Relaxed structures: In0.0625Al0.9375N/Al0.625Ga0.375N on GaN(0001)

Each layer is strained to the substrate's lattice, and an alloy is one quasirandom cell.

A superlattice of the two layers (Al38Ga8In2N48), relaxed in r2SCAN:
96
Lattice="6.364 0 0 -3.182 5.5114 0 0 0 29.9636" pbc="T T T"
N 1.72 0.839 0.563
N 4.644 0.839 0.563
N 0 3.82 0.625
N 3.182 3.672 0.703
In 0 1.824 1.226
Al 3.182 1.813 1.218
Al -1.58 4.604 1.233
Al 1.58 4.604 1.232
N 3.182 1.827 3.144
N -1.587 4.6 3.152
N 1.586 4.6 3.152
N 0 1.836 3.358
Al 3.182 3.673 3.706
Al 1.607 0.911 3.775
Al 4.757 0.911 3.775
Al 0 3.694 3.769
N 3.182 3.673 5.61
N 1.603 0.913 5.665
N 4.761 0.913 5.665
N 0 3.688 5.661
Al 0 1.838 6.197
Al 3.182 1.847 6.208
Al -1.599 4.588 6.205
Al 1.599 4.588 6.205
N 0 1.838 8.119
N 3.182 1.853 8.093
N -1.604 4.585 8.091
N 1.604 4.585 8.091
Al 1.61 0.907 8.643
Al 4.754 0.907 8.643
Al 0 3.697 8.643
Al 3.182 3.675 8.684
N 1.719 0.845 10.525
N 4.645 0.845 10.525
N 0 3.824 10.525
N 3.182 3.675 10.604
In 0 1.839 11.172
Al 3.182 1.824 11.16
Al -1.58 4.6 11.163
Al 1.58 4.6 11.163
N 3.182 1.834 13.083
N -1.587 4.594 13.087
N 1.587 4.594 13.087
N 0 1.837 13.3
Al 1.609 0.909 13.706
Al 4.755 0.909 13.706
Al 0 3.694 13.713
Al 3.182 3.673 13.656
N 1.606 0.912 15.593
N 4.758 0.912 15.593
N 0 3.689 15.604
N 3.182 3.672 15.571
Al 0 1.831 16.122
Al 3.182 1.834 16.156
Al -1.593 4.596 16.151
Al 1.593 4.596 16.151
N 0 1.794 18.034
N -1.594 4.635 18.04
N 1.594 4.635 18.04
N 3.182 1.798 18.053
Al 1.589 0.925 18.634
Al 4.775 0.925 18.634
Ga 0 3.67 18.627
Ga 3.182 3.673 18.639
N 1.59 0.96 20.549
N 4.774 0.96 20.549
N 0 3.638 20.58
N 3.182 3.639 20.589
Al 0 1.834 21.142
Al 3.182 1.833 21.142
Ga -1.589 4.601 21.166
Ga 1.589 4.601 21.166
N 0 1.877 23.043
N 3.182 1.874 23.043
N -1.589 4.556 23.132
N 1.589 4.557 23.132
Ga 1.589 0.929 23.676
Ga 4.775 0.929 23.676
Al 0 3.666 23.681
Al 3.182 3.667 23.671
N 1.589 0.925 25.637
N 4.775 0.925 25.637
N 0 3.662 25.589
N 3.182 3.665 25.573
Al -1.596 4.585 26.139
Al 1.596 4.585 26.139
Al 0 1.838 26.191
Al 3.182 1.844 26.166
N -1.601 4.623 28.029
N 1.601 4.623 28.029
N 0 1.797 28.103
N 3.182 1.808 28.058
Al 1.612 0.904 28.637
Al 4.752 0.904 28.637
Ga 0 3.698 28.644
Ga 3.182 3.673 28.676

A superlattice of the two layers (Al37Ga10InN48), relaxed in r2SCAN:
96
Lattice="6.364 0 0 -3.182 5.5114 0 0 0 29.9636" pbc="T T T"
N 0 1.833 0.645
N 3.182 1.831 0.645
N -1.59 4.596 0.711
N 1.59 4.596 0.711
Al 1.59 0.925 1.231
Al 4.774 0.925 1.231
Al 0 3.664 1.235
Al 3.182 3.666 1.227
N 1.588 0.924 3.131
N 4.776 0.924 3.131
N 0 3.665 3.134
N 3.182 3.668 3.117
Al 0 1.836 3.709
Al 3.182 1.842 3.685
Al -1.596 4.589 3.676
Al 1.596 4.589 3.676
N 0 1.835 5.62
N 3.182 1.846 5.575
N -1.6 4.587 5.569
N 1.6 4.587 5.569
Al 1.613 0.904 6.136
Al 4.751 0.904 6.136
Al 0 3.7 6.133
Al 3.182 3.674 6.161
N 1.72 0.842 8.019
N 4.644 0.842 8.019
N 0 3.823 8.017
N 3.182 3.674 8.09
In 0 1.837 8.664
Al 3.182 1.824 8.656
Al -1.58 4.598 8.658
Al 1.58 4.598 8.658
N 3.182 1.833 10.58
N -1.588 4.593 10.584
N 1.588 4.593 10.584
N 0 1.837 10.796
Al 1.609 0.909 11.205
Al 4.755 0.909 11.205
Al 0 3.693 11.211
Al 3.182 3.672 11.157
N 1.606 0.911 13.095
N 4.758 0.911 13.095
N 0 3.688 13.105
N 3.182 3.671 13.073
Al 0 1.831 13.626
Al 3.182 1.833 13.661
Al -1.593 4.596 13.654
Al 1.593 4.596 13.654
N 0 1.793 15.542
N -1.594 4.635 15.546
N 1.594 4.635 15.546
N 3.182 1.797 15.56
Al 1.589 0.924 16.144
Al 4.775 0.924 16.144
Ga 0 3.669 16.136
Ga 3.182 3.673 16.146
N 1.59 0.959 18.062
N 4.774 0.959 18.062
N 0 3.638 18.092
N 3.182 3.639 18.098
Al 0 1.834 18.657
Al 3.182 1.834 18.656
Ga -1.59 4.599 18.681
Ga 1.59 4.599 18.681
N 0 1.877 20.561
N 3.182 1.877 20.56
N -1.591 4.555 20.65
N 1.591 4.555 20.65
Ga 1.591 0.928 21.192
Ga 4.773 0.928 21.192
Al 0 3.668 21.202
Al 3.182 3.668 21.2
N 0 3.667 23.112
N 3.182 3.667 23.111
N 1.591 0.925 23.155
N 4.773 0.925 23.155
Al 0 1.838 23.698
Al 3.182 1.838 23.698
Al -1.591 4.591 23.673
Al 1.591 4.591 23.673
N 0 1.797 25.597
N 3.182 1.797 25.597
N -1.591 4.634 25.574
N 1.591 4.634 25.574
Al 1.591 0.924 26.18
Al 4.773 0.924 26.18
Ga 0 3.673 26.179
Ga 3.182 3.673 26.181
N 1.591 0.962 28.095
N 4.773 0.962 28.095
N 0 3.637 28.136
N 3.182 3.637 28.137
Al 0 1.83 28.698
Al 3.182 1.829 28.698
Ga -1.59 4.604 28.713
Ga 1.59 4.604 28.713
